Relaxed point defects in NbTaNa2S2Se2 (P-6m2)

Each is one defect in a periodic cell, named by the atoms that it adds and removes. Nearby atoms may have rearranged, and its site needn't be the most stable one. Unless it was free, the lattice is the bulk crystal's, which may come from another functional.

S in place of one Na atom (Na17Nb9S19Se18Ta9, charge -3), loosely relaxed in r2SCAN:
72
Lattice="10.44 0 0 5.22 9.0413 0 0 0 14.4615" pbc="T T T"
S 10.448 2.014 1.34
S 6.977 8.034 1.337
S 13.896 8.024 1.337
S 3.462 1.997 1.487
S 6.984 1.996 1.49
S 8.701 5.022 1.496
S 12.18 5.018 1.496
S 5.222 5.05 1.489
S 10.437 8.034 1.495
Na 5.221 3.019 3.448
Na 3.091 0.005 3.465
Na 7.344 0 3.467
Na 1.552 2.679 3.467
Na 8.908 2.668 3.463
Na 10.452 6.031 3.465
Na 3.692 6.385 3.47
Na 6.762 6.389 3.471
S 5.227 9.027 3.499
Se 5.227 1.015 5.623
Se 3.491 4.022 5.624
Se 6.963 4.02 5.626
Se 10.445 4.003 5.621
Se 8.69 7.044 5.621
Se 12.199 7.043 5.623
Se 1.775 1.023 5.759
Se 8.678 1.018 5.76
Se 5.222 7.007 5.768
Ta 3.5 2.02 7.343
Ta 6.937 2.022 7.341
Ta 10.437 2.008 7.339
Ta 5.22 4.991 7.343
Ta 8.694 5.017 7.284
Ta 12.175 5.013 7.284
Ta 6.961 8.032 7.342
Ta 10.432 8.035 7.283
Ta 13.907 8.028 7.343
Se 1.756 1.015 9.002
Se 5.227 0.986 8.981
Se 8.697 1.014 9
Se 3.466 4.034 8.982
Se 6.987 4.033 8.981
Se 10.446 4.042 8.956
Se 5.225 7.025 9.002
Se 8.726 7.024 8.957
Se 12.159 7.02 8.957
Na 0.003 0.001 10.978
Na 3.488 0.007 10.987
Na 6.958 0.004 10.984
Na 1.75 3.016 10.99
Na 5.227 3.017 10.962
Na 8.7 3.016 10.987
Na 3.481 6.024 10.987
Na 6.963 6.025 10.987
Na 10.443 6.028 11.018
S 10.439 2.019 12.791
S 8.684 5.011 12.839
S 12.198 5.008 12.84
S 6.971 8.029 12.789
S 13.906 8.029 12.79
S 10.438 8.059 12.838
S 3.512 2.027 12.853
S 6.937 2.022 12.855
S 5.22 4.997 12.854
Nb 1.75 1.009 14.334
Nb 8.703 1.005 14.338
Nb 5.222 7.037 14.337
Nb 8.712 7.025 14.347
Nb 12.168 7.024 14.346
Nb 5.227 1.006 14.412
Nb 3.485 4.024 14.413
Nb 6.966 4.023 14.413
Nb 10.441 4.03 14.351

S in place of one Na atom (Na17Nb9S19Se18Ta9, charge -2, atomic moments summing to 0.7 μB), relaxed in r2SCAN:
72
Lattice="10.44 0 0 5.22 9.0413 0 0 0 14.4615" pbc="T T T"
S 10.446 2.029 1.343
S 6.989 8.029 1.34
S 13.9 8.028 1.345
S 3.463 1.998 1.494
S 6.985 1.998 1.495
S 5.223 5.05 1.494
S 8.702 5.022 1.495
S 12.182 5.02 1.499
S 10.441 8.036 1.499
Na 5.226 3.021 3.448
Na 3.128 0.003 3.465
Na 7.313 0.002 3.468
Na 1.568 2.707 3.466
Na 8.886 2.7 3.466
Na 10.447 6.03 3.464
Na 3.669 6.349 3.468
Na 6.78 6.352 3.468
S 5.221 9.024 3.513
Se 5.225 1.008 5.614
Se 3.486 4.023 5.615
Se 6.965 4.023 5.618
Se 10.444 4.002 5.618
Se 8.688 7.043 5.618
Se 12.199 7.043 5.619
Se 1.752 1.009 5.752
Se 8.689 1.01 5.759
Se 5.221 7.019 5.764
Ta 3.495 2.017 7.32
Ta 6.931 2.02 7.324
Ta 10.434 2.009 7.34
Ta 5.216 4.989 7.326
Ta 8.698 5.019 7.277
Ta 12.173 5.015 7.275
Ta 6.96 8.028 7.342
Ta 10.432 8.03 7.275
Ta 13.905 8.026 7.343
Se 10.446 4.044 8.949
Se 8.727 7.024 8.95
Se 12.158 7.019 8.949
Se 1.758 1.016 8.994
Se 5.222 0.991 8.96
Se 8.69 1.015 8.995
Se 3.468 4.028 8.963
Se 6.983 4.031 8.966
Se 5.224 7.018 8.997
Na 0.002 0.001 10.981
Na 3.491 0.008 10.991
Na 6.957 0.004 10.987
Na 1.752 3.017 10.992
Na 5.227 3.019 10.965
Na 8.7 3.016 10.99
Na 3.481 6.024 10.989
Na 6.963 6.026 10.99
Na 10.443 6.028 11.019
S 10.442 2.023 12.8
S 8.684 5.011 12.846
S 12.198 5.013 12.848
S 6.975 8.03 12.799
S 13.907 8.029 12.801
S 10.443 8.056 12.849
S 3.512 2.027 12.86
S 6.937 2.022 12.86
S 5.22 4.998 12.861
Nb 1.753 1.012 14.342
Nb 8.703 1.01 14.343
Nb 5.226 7.035 14.344
Nb 5.228 1.008 14.419
Nb 3.486 4.024 14.419
Nb 6.965 4.022 14.417
Nb 10.444 4.037 14.362
Nb 8.721 7.024 14.36
Nb 12.171 7.026 14.363

S in place of one Ta atom (Na18Nb9S19Se18Ta8, charge +1), loosely relaxed in r2SCAN:
72
Lattice="10.44 0 0 5.22 9.0413 0 0 0 14.4615" pbc="T T T"
Nb 1.75 0.997 0.002
Nb 5.23 1.004 0.002
Nb 8.71 0.995 0.001
Nb 3.486 4.011 0.002
Nb 6.965 4.014 0.002
Nb 10.45 4.01 0.002
Nb 5.227 7.025 0.002
Nb 8.703 7.02 0.002
Nb 12.189 7.022 0.001
S 3.487 1.999 1.542
S 6.969 2.006 1.541
S 10.445 1.997 1.542
S 5.22 5.015 1.545
S 8.7 5.005 1.543
S 12.186 5.006 1.548
S 6.966 8.023 1.542
S 10.434 8.032 1.535
S 13.927 8.022 1.545
Na 5.232 3.01 3.447
Na 6.965 6.018 3.447
Na 10.433 6.051 3.39
Na 12.158 9.034 3.385
Na 0.055 0.002 3.467
Na 3.455 0.012 3.479
Na 1.763 2.948 3.476
Na 8.726 2.996 3.469
Na 3.487 6.011 3.469
Se 8.649 0.879 5.515
Se 5.245 0.987 5.546
Se 10.53 4.126 5.529
Se 1.758 0.982 5.603
Se 3.493 3.98 5.605
Se 6.978 4.015 5.579
Se 5.243 7.04 5.597
Se 8.72 7.025 5.556
Se 12.151 7.05 5.556
Ta 3.505 1.905 7.234
Ta 6.935 1.919 7.232
S 9.447 2.581 7.232
Ta 5.219 5.015 7.232
Ta 8.763 5.07 7.232
Ta 12.201 5.083 7.231
Ta 7.037 8.025 7.233
Ta 10.421 8.046 7.232
Ta 13.852 7.962 7.232
Se 8.648 0.876 8.947
Se 1.76 0.981 8.865
Se 5.246 0.986 8.919
Se 3.493 3.981 8.86
Se 6.978 4.014 8.885
Se 10.529 4.124 8.934
Se 5.243 7.04 8.868
Se 8.72 7.024 8.908
Se 12.151 7.049 8.908
Na 0.056 0.002 10.998
Na 3.455 0.012 10.987
Na 1.762 2.949 10.988
Na 5.232 3.01 11.017
Na 8.726 2.996 10.995
Na 3.487 6.012 10.997
Na 6.964 6.018 11.017
Na 10.431 6.049 11.074
Na 12.16 9.032 11.08
S 3.488 1.999 12.923
S 6.968 2.007 12.923
S 10.445 1.998 12.922
S 5.22 5.015 12.92
S 8.7 5.005 12.922
S 12.186 5.005 12.917
S 6.966 8.023 12.924
S 10.433 8.032 12.929
S 13.929 8.022 12.918

S in place of one Ta atom (Na18Nb9S19Se18Ta8, charge -1, atomic moments summing to 1.3 μB), loosely relaxed in r2SCAN:
72
Lattice="10.44 0 0 5.22 9.0413 0 0 0 14.4615" pbc="T T T"
Nb 1.749 0.997 0.002
Nb 8.709 0.998 0.002
Nb 6.961 4.016 0.002
Nb 10.449 4.011 0.002
Nb 5.221 7.026 0.013
Nb 8.691 7.016 0.015
Nb 12.186 7.027 0.001
S 3.489 2.008 1.535
S 6.971 2.011 1.543
S 10.445 1.995 1.543
S 5.215 5.015 1.55
S 8.695 5.001 1.546
S 12.193 5.013 1.532
S 10.435 8.067 1.528
S 6.959 8.028 1.556
S 13.923 8.029 1.557
Na 10.45 6.162 3.342
Na 6.961 0.036 3.444
Na 0.052 0.008 3.538
Na 3.46 0.05 3.519
Na 1.763 2.961 3.5
Na 5.246 3.007 3.474
Na 6.974 6.006 3.507
Na 13.899 6.007 3.513
Na 8.785 3.018 3.553
Se 10.601 4.307 5.271
Se 8.717 7.071 5.522
Se 8.681 0.924 5.584
Se 1.747 1.005 5.585
Se 5.272 1.008 5.591
Se 3.529 3.979 5.581
Se 6.976 3.968 5.568
Se 5.235 7.025 5.608
Se 12.22 7.126 5.555
Ta 8.815 5.047 7.119
Ta 3.506 1.926 7.236
S 9.412 2.592 7.223
Ta 5.236 4.988 7.237
Ta 12.2 5.096 7.155
Ta 7.018 8.023 7.226
Ta 10.435 8.033 7.229
Ta 6.976 1.88 7.337
Ta 13.874 7.964 7.318
Se 1.739 0.972 8.882
Se 5.206 0.965 8.943
Se 3.477 3.99 8.856
Se 7.015 4.027 8.889
Se 10.508 4.081 8.863
Se 5.274 6.992 8.892
Se 8.718 6.984 8.863
Se 12.129 6.972 8.914
Se 8.537 0.724 9.216
Na 1.746 2.947 10.927
Na 8.732 2.931 10.915
Na 8.649 9.025 10.944
Na 5.243 3.01 10.955
Na 6.979 6.005 10.99
Na 10.406 6.006 11.012
Na 13.922 6.049 10.953
Na 5.274 9.029 10.974
Na 12.066 8.962 11.128
S 3.48 2.003 12.908
S 6.968 2.014 12.921
S 10.446 2 12.923
S 5.218 5.02 12.914
S 8.697 5.001 12.922
S 12.18 5.012 12.906
S 6.96 8.017 12.932
S 10.403 8.014 12.937
S 13.929 8.021 12.933
Nb 5.226 1.016 14.452
Nb 3.484 4.015 14.453

S in place of one Ta atom (Na18Nb9S19Se18Ta8, charge -2, atomic moments summing to 0.6 μB), relaxed in r2SCAN:
72
Lattice="10.44 0 0 5.22 9.0413 0 0 0 14.4615" pbc="T T T"
Nb 1.75 1 0
Nb 8.706 1 0
Nb 6.958 4.016 -0.001
Nb 10.448 4.014 0
Nb 5.218 7.029 0.013
Nb 8.687 7.016 0.015
S 3.489 2.011 1.536
S 6.968 2.012 1.543
S 10.444 1.996 1.542
S 8.691 4.999 1.544
S 12.194 5.014 1.528
S 10.433 8.076 1.524
S 5.215 5.018 1.552
S 6.958 8.03 1.559
S 13.921 8.029 1.559
Na 10.447 6.188 3.329
Na 6.96 0.035 3.464
Na 3.462 0.057 3.548
Na 1.76 2.961 3.518
Na 5.248 3.015 3.496
Na 6.98 6.001 3.53
Na 13.887 6.002 3.534
Na 0.048 0.008 3.56
Na 8.786 3.003 3.58
Se 10.59 4.334 5.214
Se 8.716 7.073 5.532
Se 8.688 0.904 5.599
Se 1.736 1.014 5.595
Se 5.277 1.013 5.595
Se 3.529 3.979 5.579
Se 6.987 3.96 5.577
Se 5.238 7.017 5.599
Se 12.212 7.109 5.55
Ta 8.832 5.041 7.117
Ta 3.503 1.949 7.235
Ta 5.234 4.987 7.236
Ta 12.216 5.09 7.16
Ta 7.009 8.02 7.225
Ta 10.442 8.033 7.232
Ta 6.987 1.869 7.346
S 9.434 2.598 7.252
Ta 13.869 7.93 7.316
Se 1.726 0.974 8.871
Se 5.199 0.973 8.948
Se 3.483 3.993 8.865
Se 7.022 4.025 8.891
Se 10.53 4.086 8.855
Se 5.276 6.984 8.895
Se 8.718 6.981 8.859
Se 12.127 6.972 8.923
Se 8.524 0.705 9.244
Na 1.753 2.943 10.903
Na 8.74 2.926 10.881
Na 5.248 3.016 10.936
Na 13.919 6.055 10.935
Na 8.646 9.021 10.917
Na 6.979 6.001 10.97
Na 10.408 6.006 11
Na 5.277 9.028 10.959
Na 12.044 8.956 11.125
S 3.479 2.004 12.902
S 6.969 2.017 12.915
S 10.446 2.003 12.92
S 5.217 5.024 12.91
S 8.695 5.002 12.918
S 12.181 5.011 12.901
S 6.959 8.019 12.929
S 10.397 8.015 12.938
S 13.929 8.024 12.932
Nb 5.224 1.022 14.447
Nb 3.483 4.016 14.45
Nb 12.186 7.027 14.459

S in place of one Nb atom (Na18Nb8S19Se18Ta9, charge +1), loosely relaxed in r2SCAN:
72
Lattice="10.44 0 0 5.22 9.0413 0 0 0 14.4615" pbc="T T T"
S 0.823 0.458 0
Nb 8.672 1.067 0.034
Nb 3.561 4.014 0.003
Nb 6.96 4.01 0
Nb 10.381 4.065 0.027
Nb 12.182 7.027 0.001
S 3.565 2.057 1.549
S 5.244 5.026 1.547
S 12.207 5.013 1.525
S 7.004 7.928 1.52
S 13.931 8.019 1.545
S 10.433 8.053 1.51
S 6.967 2.027 1.57
S 10.336 2.171 1.62
S 8.662 5.025 1.566
Na 3.498 0.06 3.435
Na 1.802 2.997 3.444
Na 10.448 0.031 3.462
Na 5.214 3.017 3.492
Na 3.487 6.025 3.489
Na 6.949 6.01 3.536
Na 10.459 6.026 3.464
Na 12.186 9.035 3.477
Na 8.649 3.048 3.566
Se 1.749 1.005 5.573
Se 5.231 1.005 5.575
Se 8.715 1.002 5.578
Se 3.489 4.021 5.582
Se 6.959 4.022 5.592
Se 10.458 4.02 5.577
Se 5.229 7.042 5.575
Se 8.713 7.038 5.567
Se 12.188 7.032 5.577
Ta 3.477 1.999 7.231
Ta 6.964 1.993 7.227
Ta 10.442 2.006 7.23
Ta 5.212 5.025 7.235
Ta 8.704 5.018 7.231
Ta 12.181 5.013 7.234
Ta 6.965 8.03 7.232
Ta 10.437 8.032 7.228
Ta 13.917 8.027 7.231
Se 1.749 1.006 8.889
Se 5.232 1.004 8.881
Se 8.716 1.001 8.886
Se 3.489 4.019 8.886
Se 6.966 4.012 8.87
Se 10.457 4.02 8.894
Se 5.229 7.041 8.885
Se 8.715 7.039 8.885
Se 12.188 7.033 8.885
Na 8.681 3.01 10.92
Na 6.968 5.967 10.903
Na 3.506 0.051 11.014
Na 1.802 2.987 11.031
Na 5.226 2.997 10.969
Na 3.482 6.019 10.983
Na 10.456 6.033 10.997
Na 5.251 9.028 11
Na 12.192 9.036 10.974
S 3.57 2.049 12.912
S 6.985 2.016 12.911
S 10.37 2.089 12.937
S 5.244 5.006 12.892
S 8.691 4.976 12.896
S 7.058 7.861 12.851
S 13.919 8.038 12.916
S 10.453 8.053 12.937
S 12.195 4.997 12.952
Nb 8.719 6.949 14.435
Nb 5.268 6.963 14.427
Nb 5.262 1.07 14.457

S in place of one Nb atom (Na18Nb8S19Se18Ta9, charge -1), loosely relaxed in r2SCAN:
72
Lattice="10.44 0 0 5.22 9.0413 0 0 0 14.4615" pbc="T T T"
Nb 5.26 1.146 0.002
Nb 8.664 1.15 0.002
Nb 6.958 4.023 0.001
Nb 3.473 4.067 0.003
Nb 10.465 4.07 0.004
Nb 12.181 7.111 0.001
S 6.938 8.976 0.058
S 3.546 2.08 1.55
S 5.221 5.033 1.537
S 8.698 5.036 1.527
S 12.177 5.102 1.541
S 10.371 8.107 1.496
S 13.977 8.112 1.502
S 6.955 2.068 1.582
S 10.367 2.09 1.551
S 6.958 7.766 1.898
Na 6.957 0.001 3.417
Na 12.179 3.026 3.362
Na 10.422 6.074 3.431
Na 13.934 6.077 3.432
Na 3.495 0.098 3.453
Na 10.423 0.097 3.452
Na 5.194 3.009 3.469
Na 8.72 3.013 3.467
Na 6.961 5.826 3.637
Se 1.739 1.009 5.571
Se 5.219 0.987 5.568
Se 8.701 0.987 5.566
Se 3.475 4.017 5.563
Se 6.96 3.962 5.596
Se 10.445 4.017 5.563
Se 5.218 7.029 5.567
Se 8.701 7.03 5.567
Se 12.18 7.024 5.561
Ta 3.471 2 7.229
Ta 6.952 1.951 7.23
Ta 10.428 2 7.229
Ta 5.202 5.007 7.229
Ta 8.698 5.007 7.228
Ta 12.17 5.009 7.229
Ta 6.949 8.024 7.228
Ta 10.431 8.015 7.228
Ta 13.91 8.016 7.227
Se 1.739 1.008 8.887
Se 5.217 0.985 8.892
Se 8.703 0.984 8.893
Se 3.475 4.017 8.897
Se 6.96 3.959 8.86
Se 10.445 4.017 8.896
Se 5.217 7.029 8.887
Se 8.702 7.029 8.885
Se 12.18 7.024 8.896
Na 6.96 5.813 10.811
Na 6.956 0.001 11.04
Na 3.477 0.087 11.02
Na 10.44 0.084 11.022
Na 5.189 3.002 10.995
Na 8.725 3.003 10.998
Na 10.417 6.076 11.03
Na 13.938 6.079 11.031
Na 12.179 3.023 11.103
S 6.96 7.727 12.531
S 3.54 2.077 12.922
S 6.955 2.069 12.883
S 10.371 2.085 12.92
S 5.216 5.027 12.927
S 8.702 5.027 12.937
S 12.176 5.101 12.925
S 10.375 8.109 12.964
S 13.971 8.115 12.958
Nb 5.394 7.009 14.454
Nb 8.526 7.014 14.454

S in place of one Nb atom (Na18Nb8S19Se18Ta9, charge -3), relaxed in r2SCAN:
72
Lattice="10.44 0 0 5.22 9.0413 0 0 0 14.4615" pbc="T T T"
S 0.771 0.473 0.03
Nb 5.27 1.037 0
Nb 5.352 6.995 0.116
Nb 8.767 6.981 0.081
S 7.013 2.015 1.528
S 10.405 2.096 1.468
S 8.754 4.949 1.539
S 12.194 5.035 1.52
S 10.515 8.064 1.549
S 3.541 2.034 1.57
S 5.24 4.971 1.591
S 13.939 8.095 1.551
S 7.126 7.632 1.888
Na 3.498 0.05 3.348
Na 1.799 2.996 3.326
Na 5.359 9.026 3.293
Na 6.993 0.015 3.427
Na 5.229 2.958 3.408
Na 8.725 2.973 3.443
Na 3.501 6.051 3.38
Na 10.421 6.053 3.381
Na 6.979 5.784 3.598
Se 1.747 1.013 5.564
Se 5.229 0.998 5.573
Se 8.72 1 5.565
Se 3.479 4.021 5.552
Se 6.961 3.974 5.6
Se 10.449 4.022 5.553
Se 8.718 7.041 5.574
Se 12.184 7.038 5.559
Se 5.222 7.053 5.557
Ta 3.476 2.005 7.227
Ta 6.961 1.976 7.243
Ta 10.44 2.008 7.231
Ta 5.193 5.038 7.214
Ta 8.703 5.023 7.228
Ta 12.174 5.023 7.219
Ta 6.96 8.034 7.226
Ta 10.439 8.031 7.238
Ta 13.917 8.034 7.228
Se 1.75 1.008 8.89
Se 5.219 1.003 8.903
Se 8.719 0.997 8.899
Se 3.476 4.031 8.881
Se 6.922 4.043 8.856
Se 10.455 4.031 8.881
Se 8.708 7.04 8.902
Se 12.186 7.034 8.897
Se 5.225 7.053 8.89
Na 8.504 3.152 10.858
Na 5.18 3.056 11.035
Na 3.513 6.05 11.032
Na 6.938 6.064 11.01
Na 6.992 0.007 11.078
Na 3.484 0.058 11.145
Na 1.785 3.003 11.112
Na 10.453 6.004 11.077
Na 0.07 0.119 11.17
S 10.17 2.346 12.568
S 3.538 2.061 12.88
S 6.92 2.054 12.861
S 5.25 5.071 12.937
S 8.666 5.1 12.913
S 12.245 5.074 12.907
S 10.461 8.043 12.936
S 13.985 8.028 12.91
S 7.021 7.948 12.97
Nb 8.717 1.141 14.339
Nb 10.428 4.101 14.37
Nb 3.531 4.048 14.456
Nb 6.971 4.025 14.459
Nb 12.222 7.057 14.459

S in place of one Nb atom (Na18Nb8S19Se18Ta9, charge -2, atomic moments summing to 0.8 μB), relaxed in r2SCAN:
72
Lattice="10.44 0 0 5.22 9.0413 0 0 0 14.4615" pbc="T T T"
S 0.778 0.473 0.023
Nb 3.544 4.039 0
Nb 5.343 7.002 0.122
Nb 8.755 6.958 0.083
S 7.021 2.016 1.518
S 10.401 2.096 1.458
S 12.196 5.026 1.511
S 10.504 8.072 1.544
S 13.937 8.096 1.546
S 3.558 2.042 1.551
S 8.748 4.941 1.551
S 5.246 4.978 1.589
S 7.129 7.631 1.875
Na 1.801 2.998 3.348
Na 5.355 9.021 3.32
Na 3.498 0.049 3.378
Na 6.995 0.013 3.444
Na 5.232 2.966 3.432
Na 3.495 6.055 3.4
Na 10.429 6.055 3.402
Na 8.723 2.969 3.468
Na 6.978 5.805 3.621
Se 1.747 1.014 5.564
Se 5.229 0.998 5.574
Se 8.719 0.999 5.566
Se 3.479 4.021 5.55
Se 6.961 3.973 5.599
Se 10.449 4.022 5.552
Se 8.718 7.04 5.574
Se 12.182 7.039 5.56
Se 5.22 7.053 5.556
Ta 3.476 2.006 7.227
Ta 6.959 1.975 7.243
Ta 10.439 2.008 7.23
Ta 5.192 5.037 7.212
Ta 8.703 5.023 7.227
Ta 12.175 5.022 7.217
Ta 6.961 8.034 7.224
Ta 10.437 8.031 7.238
Ta 13.917 8.033 7.227
Se 1.751 1.007 8.891
Se 5.22 1.004 8.907
Se 8.718 0.994 8.898
Se 3.478 4.031 8.882
Se 6.92 4.042 8.856
Se 10.456 4.031 8.881
Se 8.707 7.04 8.903
Se 12.186 7.033 8.896
Se 5.224 7.053 8.889
Na 8.515 3.136 10.828
Na 5.18 3.053 11.025
Na 3.513 6.055 11.013
Na 6.936 6.064 10.989
Na 6.992 0.001 11.058
Na 3.488 0.06 11.118
Na 10.502 0.118 11.139
Na 1.788 3.004 11.08
Na 10.456 6.007 11.053
S 10.169 2.349 12.572
S 3.546 2.067 12.908
S 6.93 2.057 12.865
S 5.254 5.077 12.946
S 8.66 5.092 12.903
S 12.245 5.066 12.909
S 13.982 8.026 12.914
S 10.449 8.052 12.948
S 7.02 7.941 12.988
Nb 8.723 1.131 14.336
Nb 10.414 4.104 14.37
Nb 5.266 1.062 14.458
Nb 6.975 4.027 14.459
Nb 12.217 7.056 14.459

One Na vacancy (Na37Nb19S38Se38Ta19, charge -1), relaxed in r2SCAN:
151
Lattice="-12.18 -9.0413 0 -13.92 6.0275 0 -6.96 0 -14.4615" pbc="T T T"
Nb -26.108 -5.021 -14.455
Nb -24.361 -2.011 -14.456
Nb -20.881 -2.019 -14.456
Nb -17.401 -2.017 -14.452
Nb -13.916 -2.007 -14.451
Nb -26.095 1.008 -14.455
Nb -15.666 1.005 -14.452
Nb -12.183 1.005 -14.459
S -19.139 -7.054 -12.95
S -8.679 -0.995 -12.951
S -19.158 5.034 -12.95
S -22.613 -7.036 -12.924
S -27.86 -4.012 -12.914
S -24.364 -4.02 -12.911
S -20.877 -4.038 -12.914
S -17.403 -4.038 -12.912
S -13.916 -4.017 -12.91
S -29.587 -1.008 -12.924
S -26.1 -1.001 -12.912
S -22.618 -1.008 -12.912
S -19.143 -1.009 -12.91
S -15.661 -1.005 -12.904
S -12.16 -0.999 -12.912
S -24.344 2.021 -12.914
S -20.88 2.017 -12.925
S -17.415 2.021 -12.912
S -13.923 2.012 -12.909
Na -20.819 -6.124 -10.993
Na -17.457 -6.132 -10.987
Na -24.345 -6.04 -10.989
Na -13.935 -6.032 -10.991
Na -29.698 -3.01 -10.987
Na -26.121 -3.012 -10.99
Na -22.613 -3.029 -10.988
Na -19.139 -3.03 -10.988
Na -15.669 -3.028 -10.985
Na -12.164 -3.006 -10.989
Na -24.351 0.012 -10.989
Na -20.883 0.022 -10.989
Na -17.411 0.012 -10.988
Na -13.901 -0.002 -10.989
Na -10.316 0.001 -10.99
Na -15.675 3.022 -10.985
Na -22.563 3.114 -10.99
Na -19.198 3.117 -10.991
Se -17.423 -8.048 -8.867
Se -22.607 -5.036 -8.899
Se -19.14 -5.029 -8.887
Se -15.673 -5.034 -8.897
Se -12.182 -5.023 -8.901
Se -27.857 -2.013 -8.9
Se -24.36 -2.01 -8.906
Se -20.878 -2.006 -8.902
Se -17.402 -2.008 -8.899
Se -13.919 -2.013 -8.899
Se -10.433 -2.006 -8.887
Se -6.96 -1.986 -8.868
Se -22.616 1.022 -8.898
Se -19.144 1.021 -8.897
Se -15.658 1.004 -8.9
Se -12.162 0.998 -8.898
Se -8.679 0.994 -8.868
Se -17.407 4.021 -8.888
Se -13.918 4.016 -8.902
Ta -19.141 -7.033 -7.211
Ta -15.671 -7.038 -7.224
Ta -24.354 -4.02 -7.241
Ta -20.88 -4.015 -7.232
Ta -17.401 -4.016 -7.23
Ta -13.925 -4.023 -7.237
Ta -10.442 -4.019 -7.231
Ta -26.104 -1.008 -7.241
Ta -22.62 -0.999 -7.241
Ta -19.14 -0.998 -7.237
Ta -15.659 -1.005 -7.236
Ta -12.18 -1.007 -7.23
Ta -8.698 -1.004 -7.211
Ta -5.222 -1.004 -7.212
Ta -20.879 2.021 -7.223
Ta -17.397 2.008 -7.231
Ta -13.913 2.006 -7.238
Ta -10.429 2.003 -7.224
Ta -15.658 5.021 -7.233
Se -13.918 -8.039 -5.571
Se -22.62 -5.02 -5.569
Se -19.142 -5.011 -5.559
Se -15.662 -5.022 -5.567
Se -12.185 -5.029 -5.574
Se -24.358 -2.009 -5.58
Se -20.881 -2.002 -5.574
Se -17.4 -2.004 -5.571
Se -13.923 -2.015 -5.571
Se -10.448 -2.015 -5.558
Se -22.622 1.004 -5.568
Se -19.136 1.005 -5.566
Se -15.653 1.003 -5.572
Se -12.18 1.002 -5.567
Se -17.39 4.013 -5.561
Se -13.913 4.016 -5.576
Se -6.959 -2.011 -5.544
Se -8.702 1.005 -5.544
Se -5.22 1.006 -5.545
Na -17.408 -6.022 -3.469
Na -13.929 -6.032 -3.479
Na -10.437 -6.024 -3.482
Na -26.096 -3.011 -3.493
Na -22.616 -3.011 -3.485
Na -19.139 -3.002 -3.472
Na -15.661 -3.017 -3.475
Na -12.182 -3.024 -3.474
Na -8.698 -3.011 -3.467
Na -20.878 0.005 -3.472
Na -17.391 0.002 -3.473
Na -13.915 -0.009 -3.477
Na -10.445 -0.005 -3.465
Na -6.961 0 -3.464
Na -3.482 -0.001 -3.476
Na -19.132 3.011 -3.468
Na -15.654 3.01 -3.479
Na -12.18 3.008 -3.479
Na -8.703 3.016 -3.47
S -15.67 -7.03 -1.552
S -12.18 -7.032 -1.571
S -24.36 -4.019 -1.572
S -22.614 -1 -1.554
S -13.919 1.998 -1.553
S -15.659 5.023 -1.571
S -20.88 -4.015 -1.547
S -17.406 -4.017 -1.541
S -13.924 -4.023 -1.546
S -10.436 -4.018 -1.544
S -6.955 -4.013 -1.538
S -19.136 -0.999 -1.542
S -15.658 -1.012 -1.543
S -12.18 -1.014 -1.539
S -8.701 -1.005 -1.533
S -5.222 -1.003 -1.543
S -17.396 2.007 -1.545
S -10.442 2.005 -1.544
S -6.968 2.011 -1.538
Nb -13.917 -8.04 -0.02
Nb -15.664 -5.026 0
Nb -12.18 -5.039 -0.009
Nb -8.698 -5.025 0.001
Nb -24.364 -2.013 -0.021
Nb -20.881 -2.008 -0.001
Nb -3.467 -2.004 -0.009
Nb -15.658 1 0
Nb -12.182 1 0.001
Nb -13.919 4.02 -0.021
Nb -10.453 4.023 -0.01
